Relaxed crystal structures

Ti2VC2 (C2/m), relaxed in r2SCAN:
{"group": "C2/m", "cell": {"a": 9.592, "b": 4.34, "c": 5.967, "beta": 111.72}, "sites": [["Ti", "4i", 0.0139, 0, 0.2474], ["Ti", "4i", 0.3329, 0, 0.9169], ["V", "4i", 0.3473, 0, 0.4033], ["C", "4i", 0.1699, 0, 0.0881], ["C", "4i", 0.4958, 0, 0.7401]]}

Ti2VC2 (R-3m), relaxed in r2SCAN:
{"group": "R-3m", "cell": {"a": 3.027, "c": 21.52}, "sites": [["V", "3a", 0, 0, 0], ["Ti", "6c", 0, 0, 0.2264], ["C", "6c", 0, 0, 0.389]]}

Ti2VC2 (R-3m), no spin, relaxed in r2SCAN:
{"group": "R-3m", "cell": {"a": 3.026, "c": 21.517}, "sites": [["V", "3a", 0, 0, 0], ["Ti", "6c", 0, 0, 0.2264], ["C", "6c", 0, 0, 0.3889]]}
